Relaxed structures from a DFT study of these cases:
- a 2-atom Fe cluster on graphene
- a single Fe adatom on graphene
- a 3-atom Fe cluster on graphene
- a 4-atom Fe cluster on graphene
- a 5-atom Fe cluster on graphene
- a 6-atom Fe cluster on graphene

They can include metastable forms and reference structures, such as a clean host or a free molecule. Learned potentials proposed many of the starting structures, and made any amorphous part.

A slab (C50Fe, net moment 4 μB), relaxed in r2SCAN+rVV10:
51
Lattice="12.2745 0 0 6.1372 10.63 0 0 0 18.5" pbc="T T F"
C 2.455 0 2.002
C 4.91 0 2.008
C 7.365 -0.001 1.996
C 9.82 0 1.985
C 12.274 0.002 1.987
C 1.227 0.709 1.996
C 3.683 0.709 2.008
C 6.137 0.709 2.001
C 8.593 0.707 1.986
C 11.047 0.709 1.985
C 1.227 2.126 2.003
C 3.68 2.125 2.011
C 6.136 2.123 1.999
C 8.594 2.123 1.979
C 11.049 2.124 1.988
C 2.454 2.834 2.012
C 4.907 2.834 2.011
C 7.365 2.826 1.983
C 9.822 2.832 1.981
C 12.275 2.834 1.998
C 4.902 4.247 2.022
C 7.369 4.243 1.976
C 9.826 4.247 1.989
C 2.454 4.251 2.014
C 12.275 4.252 2.006
C 3.68 4.959 2.015
C 6.134 4.958 2.027
C 8.597 4.952 1.984
C 11.05 4.96 2.005
C 13.502 4.961 2.011
C 6.132 6.386 1.985
C 8.596 6.381 2.028
C 11.049 6.38 2.015
C 13.502 6.378 2.012
C 15.954 6.379 2.006
C 4.903 7.092 1.99
C 7.361 7.096 1.978
C 9.827 7.091 2.022
C 12.276 7.088 2.014
C 14.729 7.087 2.006
C 7.364 8.512 1.984
C 9.822 8.505 2.013
C 12.275 8.505 2.012
C 14.729 8.505 1.999
C 17.182 8.507 1.983
C 6.136 9.216 1.981
C 8.593 9.215 2.001
C 11.049 9.213 2.011
C 13.503 9.213 2.003
C 15.955 9.214 1.989
Fe 7.367 5.669 3.913

A slab (C50Fe, net moment 2 μB), relaxed in PBEsol:
51
Lattice="12.294 0 0 6.147 10.6469 0 0 0 18.5294" pbc="T T F"
C 2.459 0.004 2.009
C 4.918 0 2.01
C 9.835 0 2.01
C 12.294 0.004 2.009
C 1.229 0.712 2.01
C 3.688 0.71 2.01
C 6.147 0.706 2.009
C 8.606 0.706 2.009
C 11.065 0.71 2.01
C 1.229 2.129 2.011
C 3.685 2.127 2.009
C 6.147 2.123 2.005
C 8.606 2.123 2.005
C 11.068 2.127 2.009
C 2.457 2.838 2.01
C 4.912 2.836 2.005
C 7.376 2.818 2.002
C 9.841 2.836 2.005
C 12.296 2.838 2.01
C 4.899 4.248 2.003
C 7.377 4.244 1.971
C 9.854 4.248 2.002
C 12.297 4.257 2.009
C 14.749 4.257 2.009
C 3.682 4.965 2.005
C 6.134 4.961 1.972
C 8.619 4.961 1.971
C 11.07 4.965 2.005
C 13.523 4.968 2.01
C 6.134 6.395 1.972
C 8.619 6.396 1.972
C 11.071 6.391 2.006
C 13.524 6.389 2.01
C 15.977 6.391 2.006
C 4.899 7.108 2.003
C 7.376 7.113 1.972
C 9.854 7.109 2.003
C 12.298 7.1 2.009
C 14.749 7.1 2.009
C 7.376 8.539 2.003
C 9.841 8.521 2.006
C 12.296 8.519 2.01
C 14.751 8.519 2.01
C 17.206 8.521 2.006
C 6.147 9.234 2.006
C 8.606 9.234 2.006
C 11.068 9.229 2.009
C 13.524 9.227 2.011
C 15.979 9.23 2.009
C 13.524 10.645 2.01
Fe 7.376 5.678 3.46

A slab (C50Fe, net moment 2 μB), relaxed in rev-vdW-DF2:
51
Lattice="12.3195 0 0 6.1598 10.669 0 0 0 18.5679" pbc="T T F"
C 2.465 0.003 2.01
C 4.928 0 2.011
C 9.855 0 2.011
C 12.32 0.003 2.011
C 1.232 0.713 2.011
C 3.696 0.712 2.011
C 6.16 0.708 2.011
C 8.624 0.709 2.011
C 11.088 0.711 2.011
C 1.231 2.133 2.012
C 3.692 2.132 2.011
C 6.16 2.128 2.01
C 8.624 2.128 2.009
C 11.09 2.131 2.011
C 2.461 2.844 2.011
C 4.922 2.842 2.01
C 7.391 2.825 2.009
C 9.861 2.842 2.009
C 12.321 2.844 2.011
C 4.91 4.258 2.009
C 7.392 4.254 1.985
C 9.873 4.258 2.009
C 12.323 4.266 2.011
C 14.78 4.266 2.011
C 3.69 4.976 2.01
C 6.148 4.972 1.985
C 8.636 4.972 1.985
C 11.093 4.976 2.009
C 13.551 4.979 2.011
C 6.148 6.408 1.985
C 8.636 6.409 1.985
C 11.093 6.405 2.01
C 13.552 6.402 2.011
C 16.01 6.404 2.009
C 4.91 7.122 2.008
C 7.391 7.126 1.985
C 9.873 7.123 2.009
C 12.323 7.115 2.011
C 14.78 7.114 2.011
C 9.862 8.539 2.009
C 12.322 8.537 2.012
C 14.782 8.537 2.012
C 17.242 8.538 2.009
C 7.392 8.555 2.008
C 11.091 9.249 2.011
C 13.552 9.247 2.012
C 16.013 9.249 2.011
C 6.16 9.252 2.009
C 8.624 9.252 2.009
C 13.552 10.668 2.012
Fe 7.391 5.69 3.52

A slab (C50Fe2, net moment 7 μB), relaxed in r2SCAN+rVV10:
52
Lattice="12.2745 0 0 6.1372 10.63 0 0 0 18.5" pbc="T T F"
C 2.45 0.005 2.011
C 4.912 0.009 2.017
C 7.37 0.008 1.996
C 9.823 0.004 1.993
C 12.274 0.003 1.998
C 1.222 0.711 2.004
C 3.681 0.71 2.015
C 6.139 0.711 2.004
C 8.593 0.712 1.999
C 11.045 0.71 1.999
C 1.228 2.128 2.006
C 3.683 2.126 2.01
C 6.138 2.127 2.005
C 8.593 2.129 2.005
C 11.049 2.128 2.005
C 2.454 2.832 2.007
C 4.908 2.833 2.006
C 7.363 2.833 2.004
C 9.819 2.834 2.008
C 12.274 2.834 2.005
C 2.458 4.249 2.001
C 7.362 4.25 2.003
C 12.277 4.25 2.004
C 4.91 4.25 2
C 9.819 4.251 2.013
C 3.682 4.957 1.994
C 6.134 4.958 1.997
C 8.586 4.955 2.008
C 11.047 4.953 2.015
C 13.504 4.954 1.999
C 3.687 6.376 1.983
C 6.136 6.377 1.991
C 8.579 6.37 2.01
C 11.049 6.37 2.022
C 13.515 6.37 1.981
C 4.909 7.086 1.984
C 7.356 7.085 1.996
C 9.809 7.076 2.029
C 12.283 7.081 1.97
C 14.738 7.085 1.973
C 4.911 8.504 1.984
C 7.358 8.507 1.997
C 9.812 8.512 2.033
C 12.286 8.512 1.962
C 14.74 8.505 1.972
C 6.133 9.215 1.992
C 8.576 9.222 2.011
C 11.048 9.221 2.024
C 13.512 9.219 1.978
C 15.96 9.214 1.982
Fe 12.303 7.793 4.082
Fe 10.128 7.884 4.108

A slab (C50Fe2, net moment 6.4 μB), relaxed in r2SCAN+rVV10:
52
Lattice="12.2745 0 0 6.1372 10.63 0 0 0 18.5" pbc="T T F"
C 3.682 0.699 1.878
C 3.682 2.136 1.879
C 2.448 2.85 1.943
C 4.917 2.85 1.941
C 8.585 10.615 1.941
C 11.054 10.615 1.941
C 1.218 0.704 1.982
C 6.147 0.704 1.982
C 8.595 0.706 2.038
C 11.044 0.706 2.038
C 6.147 2.13 1.982
C 8.595 2.128 2.038
C 11.045 2.128 2.039
C 13.492 2.13 1.983
C 7.378 2.842 2.024
C 9.819 2.836 2.042
C 12.261 2.842 2.025
C 4.912 4.268 1.976
C 7.369 4.254 2.018
C 9.819 4.252 2.033
C 12.271 4.254 2.02
C 14.727 4.268 1.977
C 3.682 4.97 1.978
C 6.137 4.966 2.003
C 8.593 4.96 2.025
C 11.046 4.96 2.026
C 13.502 4.966 2.004
C 6.137 6.38 2.011
C 8.592 6.376 2.013
C 11.047 6.376 2.013
C 13.503 6.38 2.012
C 15.957 6.385 2.004
C 4.91 7.089 2.013
C 7.365 7.084 2.011
C 9.819 7.08 2.003
C 12.274 7.084 2.012
C 14.729 7.089 2.014
C 4.909 8.504 2.025
C 7.365 8.499 2.002
C 9.82 8.495 1.977
C 12.274 8.499 2.003
C 14.73 8.504 2.025
C 6.133 9.211 2.018
C 8.59 9.197 1.974
C 11.049 9.197 1.975
C 13.506 9.211 2.019
C 15.957 9.213 2.033
C 13.515 10.623 2.024
C 15.957 10.628 2.041
C 18.398 10.623 2.024
Fe 2.486 1.416 3.702
Fe 4.88 1.416 3.703

A slab (C50Fe2, net moment 6 μB), relaxed in r2SCAN+rVV10:
52
Lattice="12.2745 0 0 6.1372 10.63 0 0 0 18.5" pbc="T T F"
C 0 0 2.014
C 2.451 0 2.003
C 4.903 0.009 1.963
C 7.371 0.002 2.01
C 9.822 0.002 2.013
C 1.227 0.709 2.007
C 3.674 0.714 1.985
C 6.132 0.719 1.969
C 8.601 0.714 2.019
C 11.049 0.71 2.016
C 1.227 2.127 2.001
C 3.68 2.13 1.981
C 6.136 2.136 1.986
C 8.595 2.127 2.014
C 11.048 2.127 2.015
C 2.454 2.836 1.99
C 4.908 2.839 1.98
C 7.366 2.838 2.002
C 9.821 2.836 2.015
C 12.275 2.835 2.007
C 2.455 4.252 1.989
C 4.909 4.254 1.989
C 7.364 4.253 2.005
C 9.819 4.252 2.013
C 12.275 4.251 2.001
C 3.682 4.961 1.989
C 6.136 4.962 2
C 8.592 4.961 2.013
C 11.047 4.96 2.007
C 13.503 4.958 1.991
C 3.683 6.377 1.99
C 6.136 6.378 2.007
C 8.59 6.377 2.016
C 11.046 6.375 2.005
C 13.503 6.374 1.982
C 4.91 7.086 2.001
C 7.363 7.086 2.016
C 9.817 7.085 2.016
C 12.275 7.077 1.989
C 14.731 7.083 1.982
C 4.91 8.504 2.007
C 7.363 8.503 2.017
C 9.811 8.499 2.022
C 12.28 8.494 1.972
C 14.737 8.499 1.984
C 6.137 9.213 2.014
C 8.589 9.21 2.015
C 11.041 9.21 2.011
C 13.509 9.204 1.961
C 15.96 9.213 2.002
Fe 12.278 9.918 3.788
Fe 12.258 9.89 5.903

A slab (C50Fe2, net moment 6 μB), relaxed in PBEsol:
52
Lattice="12.294 0 0 6.147 10.6469 0 0 0 18.5294" pbc="T T F"
C 3.688 0.702 1.838
C 3.688 2.137 1.84
C 2.452 2.853 1.939
C 4.924 2.853 1.943
C 8.599 10.634 1.936
C 11.071 10.634 1.94
C 1.218 0.707 1.962
C 6.158 0.707 1.965
C 8.608 0.708 2.037
C 11.062 0.708 2.036
C 6.158 2.132 1.966
C 8.609 2.132 2.037
C 11.062 2.131 2.036
C 13.512 2.132 1.964
C 7.391 2.846 2.023
C 9.835 2.841 2.043
C 12.28 2.846 2.022
C 4.919 4.276 1.988
C 7.38 4.261 2.027
C 9.835 4.259 2.04
C 12.29 4.261 2.026
C 14.751 4.276 1.986
C 3.688 4.978 1.992
C 6.146 4.973 2.016
C 8.606 4.968 2.036
C 11.064 4.968 2.035
C 13.525 4.973 2.015
C 6.146 6.391 2.027
C 8.605 6.386 2.027
C 11.065 6.386 2.027
C 13.524 6.391 2.026
C 15.982 6.395 2.019
C 4.918 7.1 2.028
C 7.377 7.095 2.025
C 9.835 7.091 2.017
C 12.293 7.096 2.026
C 14.752 7.1 2.028
C 4.917 8.518 2.035
C 7.377 8.513 2.013
C 9.835 8.508 1.988
C 12.293 8.513 2.014
C 14.753 8.518 2.035
C 6.143 9.225 2.024
C 8.604 9.21 1.983
C 11.066 9.21 1.985
C 13.527 9.226 2.025
C 15.982 9.227 2.039
C 13.538 10.64 2.022
C 15.982 10.645 2.042
C 18.427 10.64 2.021
Fe 2.502 1.418 3.594
Fe 4.886 1.418 3.605

A slab (C50Fe2, net moment 6.1 μB), relaxed in rev-vdW-DF2:
52
Lattice="12.3195 0 0 6.1598 10.669 0 0 0 18.5679" pbc="T T F"
C 3.696 0.704 1.857
C 3.696 2.141 1.858
C 2.458 2.858 1.942
C 4.933 2.858 1.943
C 8.618 10.656 1.94
C 11.093 10.656 1.941
C 1.222 0.708 1.976
C 6.169 0.708 1.975
C 8.626 0.709 2.043
C 11.085 0.709 2.044
C 6.169 2.137 1.976
C 8.626 2.136 2.043
C 11.085 2.136 2.044
C 13.542 2.137 1.976
C 9.856 2.847 2.049
C 7.404 2.852 2.028
C 12.307 2.852 2.029
C 4.929 4.283 1.986
C 7.395 4.269 2.029
C 9.856 4.267 2.045
C 12.316 4.269 2.03
C 14.782 4.283 1.986
C 3.696 4.987 1.99
C 6.159 4.983 2.016
C 8.624 4.978 2.039
C 11.087 4.978 2.039
C 13.552 4.983 2.016
C 6.159 6.404 2.027
C 8.623 6.4 2.029
C 11.088 6.4 2.029
C 13.552 6.404 2.027
C 16.015 6.408 2.019
C 4.928 7.114 2.029
C 7.392 7.111 2.027
C 9.856 7.107 2.018
C 12.319 7.111 2.027
C 14.783 7.114 2.029
C 4.927 8.536 2.039
C 7.393 8.531 2.015
C 9.855 8.527 1.987
C 12.319 8.531 2.014
C 14.784 8.536 2.038
C 6.156 9.245 2.029
C 8.622 9.231 1.983
C 11.089 9.231 1.983
C 13.555 9.245 2.028
C 16.015 9.247 2.044
C 13.564 10.663 2.027
C 16.015 10.668 2.049
C 18.467 10.663 2.028
Fe 2.496 1.422 3.687
Fe 4.902 1.422 3.691

A slab (C50Fe2, net moment 6 μB), relaxed in PBEsol:
52
Lattice="12.294 0 0 6.147 10.6469 0 0 0 18.5294" pbc="T T F"
C 0 0 2.013
C 2.455 0 2.008
C 4.909 0.01 1.982
C 7.383 0.004 2.02
C 9.839 0.002 2.016
C 1.229 0.71 2.008
C 3.679 0.716 1.995
C 6.143 0.722 1.984
C 8.616 0.715 2.025
C 11.067 0.711 2.015
C 1.229 2.13 2.002
C 3.686 2.133 1.988
C 6.147 2.141 1.995
C 8.609 2.131 2.018
C 11.066 2.13 2.015
C 2.457 2.841 1.994
C 4.915 2.844 1.988
C 7.378 2.843 2.008
C 9.838 2.84 2.016
C 12.295 2.84 2.007
C 2.459 4.259 1.991
C 4.917 4.261 1.994
C 7.376 4.26 2.008
C 9.835 4.259 2.013
C 12.295 4.258 2.001
C 3.688 4.968 1.991
C 6.146 4.969 2.002
C 8.606 4.968 2.013
C 11.065 4.968 2.007
C 13.524 4.967 1.992
C 3.689 6.387 1.992
C 6.146 6.388 2.007
C 8.604 6.387 2.015
C 11.063 6.385 2.006
C 13.526 6.384 1.984
C 4.918 7.097 2.001
C 7.375 7.097 2.015
C 9.832 7.096 2.015
C 12.294 7.087 1.991
C 14.755 7.094 1.984
C 4.918 8.517 2.007
C 7.374 8.516 2.016
C 9.825 8.512 2.025
C 12.298 8.506 1.976
C 14.762 8.512 1.991
C 6.147 9.228 2.013
C 8.602 9.225 2.017
C 11.058 9.223 2.02
C 13.531 9.218 1.975
C 15.986 9.227 2.006
Fe 12.298 9.915 3.735
Fe 12.286 9.893 5.787

A slab (C50Fe2, net moment 6 μB), relaxed in rev-vdW-DF2:
52
Lattice="12.3195 0 0 6.1598 10.669 0 0 0 18.5679" pbc="T T F"
C 0 0 2.017
C 2.461 0 2.009
C 4.921 0.008 1.98
C 7.398 0.004 2.013
C 9.859 0.002 2.017
C 1.231 0.711 2.013
C 3.688 0.716 1.996
C 6.156 0.722 1.98
C 8.632 0.716 2.021
C 11.089 0.712 2.019
C 1.232 2.135 2.009
C 3.694 2.137 1.994
C 6.159 2.143 1.996
C 8.626 2.136 2.017
C 11.088 2.134 2.019
C 2.463 2.846 2.002
C 4.926 2.849 1.994
C 7.393 2.848 2.009
C 9.857 2.846 2.019
C 12.32 2.845 2.014
C 2.464 4.268 2.001
C 4.927 4.269 2.002
C 7.392 4.268 2.013
C 9.855 4.268 2.017
C 12.32 4.267 2.009
C 3.696 4.979 2.001
C 6.159 4.979 2.009
C 8.624 4.979 2.017
C 11.087 4.978 2.013
C 13.552 4.977 2.002
C 3.697 6.4 2.002
C 6.159 6.401 2.014
C 8.622 6.401 2.019
C 11.086 6.398 2.01
C 13.554 6.398 1.994
C 4.928 7.112 2.009
C 7.391 7.112 2.019
C 9.853 7.111 2.017
C 12.32 7.103 1.997
C 14.786 7.109 1.994
C 4.928 8.535 2.013
C 7.39 8.534 2.019
C 9.847 8.53 2.021
C 12.323 8.525 1.981
C 14.791 8.53 1.997
C 6.16 9.247 2.017
C 8.621 9.245 2.017
C 11.082 9.243 2.014
C 13.558 9.238 1.981
C 16.019 9.246 2.009
Fe 12.316 9.957 3.829
Fe 12.276 9.935 5.897

A slab (C50Fe3, net moment 9 μB), relaxed in r2SCAN+rVV10:
53
Lattice="12.2745 0 0 6.1372 10.63 0 0 0 18.5" pbc="T T F"
C 9.813 0.008 1.946
C 7.369 4.243 1.946
C 6.14 4.939 1.934
C 6.143 6.362 1.948
C 17.174 8.516 1.95
C 15.939 9.226 1.933
C 2.457 0.004 2.037
C 4.909 0 2.004
C 7.361 0.002 1.962
C 12.275 0.019 2.016
C 1.229 0.715 2.033
C 3.68 0.707 2.019
C 6.132 0.706 1.975
C 8.585 0.711 1.952
C 11.045 0.718 1.978
C 3.682 2.124 2.011
C 6.138 2.122 1.962
C 8.593 2.127 1.957
C 11.049 2.132 1.992
C 13.503 2.131 2.031
C 2.455 2.833 2.031
C 4.908 2.826 1.979
C 7.363 2.828 1.952
C 9.818 2.834 1.976
C 12.275 2.837 2.023
C 2.456 4.249 2.043
C 4.911 4.24 1.97
C 9.825 4.251 1.992
C 12.279 4.255 2.036
C 3.682 4.947 2.026
C 8.599 4.955 1.977
C 11.049 4.96 2.023
C 8.609 6.369 2.015
C 11.052 6.376 2.031
C 13.5 6.38 2.044
C 15.953 6.376 2.04
C 4.909 7.086 1.96
C 7.375 7.083 2.027
C 9.826 7.085 2.032
C 12.273 7.088 2.031
C 14.717 7.093 2.026
C 7.378 8.511 2.041
C 9.824 8.503 2.036
C 12.273 8.505 2.011
C 14.719 8.511 1.97
C 6.139 9.224 2.028
C 8.595 9.214 2.043
C 11.044 9.212 2.019
C 13.494 9.216 1.979
C 13.501 4.96 2.051
Fe 6.529 6.727 4.06
Fe 5.42 8.677 4.061
Fe 4.289 6.741 4.215

A slab (C50Fe3, net moment 9 μB), relaxed in r2SCAN+rVV10:
53
Lattice="12.2745 0 0 6.1372 10.63 0 0 0 18.5" pbc="T T F"
C 7.372 7.072 1.944
C 7.374 8.5 1.883
C 6.129 9.215 1.903
C 8.606 9.212 1.947
C 2.467 0.009 1.978
C 4.916 0.003 2.01
C 7.365 0.001 2.013
C 9.815 0.003 1.992
C 12.267 0.015 1.959
C 1.23 0.721 1.981
C 3.692 0.716 2.012
C 6.137 0.709 2.02
C 8.588 0.71 2.009
C 11.036 0.716 1.99
C 3.686 2.13 2.027
C 6.139 2.127 2.027
C 8.593 2.127 2.018
C 11.045 2.131 2.011
C 13.504 2.139 2.021
C 2.455 2.837 2.031
C 4.911 2.834 2.031
C 7.364 2.833 2.024
C 9.817 2.835 2.018
C 12.272 2.838 2.021
C 4.91 4.25 2.028
C 7.367 4.249 2.015
C 9.822 4.252 2.016
C 12.275 4.254 2.026
C 14.729 4.253 2.034
C 6.136 4.948 2.016
C 3.679 4.957 2.028
C 8.594 4.957 2.005
C 11.046 4.96 2.016
C 13.5 4.96 2.029
C 6.137 6.366 1.98
C 8.603 6.371 1.978
C 11.052 6.376 2.004
C 13.501 6.377 2.022
C 15.947 6.371 2.015
C 4.898 7.075 1.976
C 9.825 7.084 1.979
C 12.273 7.086 2.012
C 14.722 7.084 2.014
C 9.833 8.499 1.975
C 12.276 8.504 2.009
C 14.724 8.505 2.004
C 17.169 8.504 1.955
C 11.05 9.211 1.998
C 13.499 9.213 2.011
C 15.942 9.218 1.986
Fe 6.129 7.899 3.783
Fe 7.321 9.84 3.777
Fe 7.377 8.496 5.587

A slab (C50Fe3, net moment 8.7 μB), relaxed in r2SCAN+rVV10:
53
Lattice="12.2745 0 0 6.1372 10.63 0 0 0 18.5" pbc="T T F"
C 0.003 0.002 1.963
C 2.453 0.001 1.964
C 4.903 0.005 1.989
C 7.365 0.025 2.022
C 9.828 0.006 1.991
C 1.228 0.709 1.96
C 3.679 0.71 1.972
C 6.132 0.719 2.007
C 8.597 0.72 2.01
C 11.052 0.712 1.972
C 1.228 2.124 1.963
C 3.683 2.125 1.976
C 6.136 2.13 2.003
C 8.593 2.132 2.004
C 11.047 2.127 1.975
C 2.455 2.829 1.971
C 4.909 2.834 1.994
C 7.365 2.837 2.007
C 9.82 2.834 1.993
C 12.275 2.831 1.969
C 2.455 4.242 1.991
C 4.914 4.248 2.005
C 9.816 4.249 2.001
C 12.274 4.244 1.986
C 7.364 4.252 2.007
C 13.502 4.939 2.005
C 3.689 4.951 2.01
C 6.139 4.96 2.008
C 8.59 4.959 2.006
C 11.04 4.952 2.004
C 3.704 6.365 2.022
C 6.141 6.377 2.003
C 8.586 6.376 2.004
C 11.025 6.366 2.018
C 4.921 7.086 2.007
C 7.364 7.088 1.994
C 9.808 7.085 2.009
C 12.259 7.079 2.03
C 14.743 7.077 2.033
C 4.918 8.508 1.988
C 7.364 8.504 1.977
C 9.811 8.508 1.993
C 6.141 9.215 1.971
C 8.587 9.215 1.973
C 11.028 9.223 2.008
C 13.503 9.23 2.033
C 15.976 9.224 2.006
C 13.503 6.362 2.068
C 12.26 8.51 2.068
C 14.742 8.514 2.069
Fe 14.551 7.007 4.077
Fe 12.333 7.296 4.08
Fe 13.689 9.076 4.079

A slab (C50Fe3, net moment 8.7 μB), relaxed in r2SCAN+rVV10:
53
Lattice="12.2745 0 0 6.1372 10.63 0 0 0 18.5" pbc="T T F"
C 6.145 0.704 1.99
C 8.592 0.709 1.976
C 11.039 0.704 1.988
C 3.698 2.134 2.028
C 6.149 2.127 2.007
C 8.592 2.125 1.993
C 11.036 2.127 2.008
C 13.488 2.135 2.031
C 4.932 2.847 2.018
C 7.37 2.836 2.002
C 9.815 2.836 2.003
C 12.252 2.848 2.023
C 4.917 4.261 2.005
C 7.367 4.253 2.006
C 9.818 4.253 2.008
C 12.267 4.262 2.011
C 14.729 4.273 2.007
C 3.683 4.969 1.989
C 6.141 4.964 2.001
C 8.592 4.961 2.007
C 11.043 4.965 2.005
C 13.502 4.97 1.993
C 6.136 6.378 1.993
C 8.592 6.376 2.007
C 11.048 6.379 1.995
C 13.502 6.383 1.973
C 15.957 6.382 1.971
C 4.909 7.086 1.975
C 7.363 7.081 2.003
C 9.821 7.082 2.004
C 12.274 7.087 1.978
C 14.729 7.089 1.964
C 7.36 8.493 2.009
C 9.824 8.493 2.008
C 12.278 8.502 1.972
C 14.729 8.504 1.96
C 17.18 8.501 1.971
C 6.129 9.208 1.99
C 8.592 9.187 2.021
C 11.054 9.208 1.99
C 13.504 9.211 1.964
C 15.954 9.211 1.963
C 8.592 10.613 2.03
C 11.065 10.62 2.007
C 13.506 10.628 1.972
C 15.953 10.628 1.97
C 18.393 10.619 2.005
C 1.215 0.7 2.069
C 3.696 0.702 2.068
C 2.454 2.85 2.069
Fe 2.357 0.123 4.078
Fe 3.597 1.985 4.082
Fe 1.365 2.13 4.08

A slab (C50Fe3, net moment 8.7 μB), relaxed in r2SCAN+rVV10:
53
Lattice="12.2745 0 0 6.1372 10.63 0 0 0 18.5" pbc="T T F"
C 11.041 6.365 1.949
C 13.51 6.364 1.937
C 12.275 7.077 1.87
C 12.274 8.511 1.9
C 0 0 2.031
C 2.451 0.003 2.018
C 4.908 0.015 1.989
C 7.366 0.015 1.991
C 9.824 0.003 2.022
C 1.226 0.709 2.025
C 3.681 0.714 2.008
C 6.137 0.717 1.992
C 8.594 0.714 2.012
C 11.048 0.709 2.027
C 1.227 2.125 2.015
C 3.683 2.128 2.014
C 6.137 2.132 2.01
C 8.592 2.128 2.018
C 11.047 2.125 2.018
C 2.454 2.833 2.011
C 4.91 2.836 2.015
C 7.365 2.836 2.018
C 9.82 2.833 2.017
C 12.274 2.83 2.006
C 2.455 4.248 1.999
C 9.819 4.247 2.006
C 12.274 4.244 1.979
C 4.91 4.252 2.02
C 7.364 4.252 2.023
C 11.046 4.946 1.98
C 13.504 4.948 1.973
C 3.686 4.958 2.009
C 6.137 4.96 2.026
C 8.589 4.958 2.015
C 3.694 6.372 2.011
C 6.137 6.376 2.029
C 8.58 6.371 2.014
C 4.913 7.085 2.025
C 7.361 7.085 2.026
C 9.806 7.083 1.977
C 14.742 7.082 1.975
C 4.914 8.505 2.03
C 7.361 8.505 2.029
C 9.805 8.507 1.976
C 14.744 8.506 1.979
C 6.137 9.214 2.034
C 8.579 9.219 2.018
C 11.038 9.227 1.96
C 13.51 9.227 1.957
C 15.97 9.218 2.02
Fe 11.122 7.795 3.737
Fe 13.427 7.871 3.754
Fe 12.322 7.122 5.571

A slab (C50Fe3, net moment 8.4 μB), relaxed in PBEsol:
53
Lattice="12.294 0 0 6.147 10.6469 0 0 0 18.5294" pbc="T T F"
C 0.003 0.001 1.956
C 2.457 0.001 1.956
C 4.91 0.006 1.991
C 7.377 0.026 2.039
C 9.843 0.005 1.991
C 1.23 0.71 1.951
C 3.684 0.712 1.968
C 6.141 0.721 2.019
C 8.612 0.72 2.019
C 11.069 0.712 1.967
C 1.229 2.127 1.956
C 3.688 2.13 1.975
C 6.145 2.135 2.014
C 8.607 2.134 2.014
C 11.064 2.129 1.975
C 2.459 2.835 1.967
C 4.916 2.839 1.999
C 7.376 2.841 2.019
C 9.837 2.838 1.999
C 12.294 2.835 1.967
C 2.459 4.249 1.99
C 12.293 4.249 1.99
C 4.921 4.255 2.013
C 7.376 4.259 2.019
C 9.831 4.255 2.013
C 13.523 4.947 2.007
C 3.694 4.958 2.017
C 6.149 4.967 2.018
C 8.604 4.967 2.018
C 11.058 4.958 2.017
C 3.71 6.375 2.037
C 6.152 6.387 2.012
C 8.601 6.387 2.012
C 11.042 6.375 2.037
C 4.93 7.097 2.016
C 7.377 7.099 1.998
C 9.823 7.098 2.018
C 12.28 7.09 2.026
C 14.767 7.09 2.024
C 4.927 8.521 1.989
C 7.377 8.517 1.974
C 9.827 8.521 1.991
C 6.151 9.229 1.967
C 8.602 9.229 1.967
C 11.046 9.239 2.009
C 13.523 9.244 2.026
C 16.002 9.238 2.008
C 13.523 6.372 2.068
C 12.28 8.526 2.07
C 14.767 8.526 2.068
Fe 12.433 7.153 4.015
Fe 14.653 7.188 4.015
Fe 13.512 9.092 4.015

A slab (C50Fe3, net moment 8.6 μB), relaxed in rev-vdW-DF2:
53
Lattice="12.3195 0 0 6.1598 10.669 0 0 0 18.5679" pbc="T T F"
C 0.002 0.001 1.964
C 2.462 0.001 1.964
C 4.921 0.005 1.996
C 7.392 0.024 2.041
C 9.862 0.005 1.996
C 1.232 0.711 1.96
C 3.693 0.713 1.974
C 6.155 0.721 2.017
C 8.628 0.722 2.017
C 11.091 0.714 1.973
C 1.232 2.132 1.965
C 3.696 2.134 1.978
C 6.159 2.138 2.007
C 8.625 2.139 2.006
C 11.087 2.134 1.977
C 2.464 2.841 1.974
C 4.927 2.844 1.996
C 7.392 2.847 2.01
C 9.857 2.845 1.994
C 12.319 2.842 1.973
C 2.465 4.26 1.997
C 4.931 4.264 2.007
C 7.392 4.268 2.009
C 9.852 4.265 2.005
C 12.319 4.26 1.995
C 3.702 4.97 2.017
C 6.162 4.978 2.01
C 8.622 4.978 2.009
C 11.081 4.97 2.015
C 13.552 4.96 2.016
C 3.716 6.39 2.04
C 6.164 6.4 2.006
C 8.619 6.4 2.005
C 11.067 6.39 2.038
C 4.939 7.112 2.016
C 7.392 7.114 1.994
C 9.845 7.112 2.015
C 4.935 8.539 1.995
C 7.392 8.535 1.977
C 9.848 8.539 1.995
C 6.163 9.248 1.973
C 8.62 9.248 1.972
C 11.071 9.256 2.015
C 16.032 9.256 2.015
C 13.552 6.386 2.087
C 12.306 7.105 2.06
C 14.797 7.105 2.066
C 12.306 8.543 2.086
C 14.797 8.544 2.087
C 13.552 9.262 2.064
Fe 12.441 7.19 4.114
Fe 14.669 7.168 4.129
Fe 13.576 9.111 4.124

A slab (C50Fe3, net moment 8 μB), relaxed in PBEsol:
53
Lattice="12.294 0 0 6.147 10.6469 0 0 0 18.5294" pbc="T T F"
C 11.054 6.374 1.944
C 13.535 6.374 1.942
C 12.294 7.089 1.86
C 12.294 8.526 1.851
C 11.054 9.24 1.943
C 13.534 9.241 1.942
C 0 0.002 2.037
C 2.454 0.004 2.021
C 4.915 0.014 1.985
C 7.379 0.014 1.985
C 9.84 0.004 2.022
C 1.228 0.712 2.032
C 3.687 0.715 2.013
C 6.147 0.717 1.988
C 8.607 0.714 2.014
C 11.066 0.712 2.033
C 1.229 2.13 2.026
C 3.689 2.131 2.024
C 6.147 2.132 2.015
C 8.605 2.131 2.025
C 11.065 2.13 2.027
C 2.458 2.838 2.024
C 4.918 2.839 2.024
C 7.377 2.839 2.025
C 9.835 2.838 2.026
C 12.294 2.837 2.017
C 2.461 4.254 2.013
C 4.919 4.257 2.031
C 7.375 4.257 2.032
C 9.833 4.254 2.016
C 12.294 4.252 1.991
C 3.693 4.964 2.021
C 6.147 4.967 2.035
C 8.601 4.965 2.023
C 11.062 4.955 1.989
C 13.526 4.956 1.986
C 3.702 6.381 2.018
C 6.147 6.385 2.038
C 8.592 6.381 2.02
C 4.922 7.097 2.032
C 7.372 7.096 2.033
C 9.82 7.094 1.974
C 14.768 7.093 1.974
C 4.922 8.519 2.033
C 7.372 8.519 2.033
C 9.819 8.521 1.973
C 14.769 8.521 1.973
C 6.147 9.23 2.039
C 8.592 9.235 2.019
C 15.996 9.234 2.019
Fe 11.197 7.843 3.642
Fe 13.384 7.848 3.654
Fe 12.304 7.761 5.574
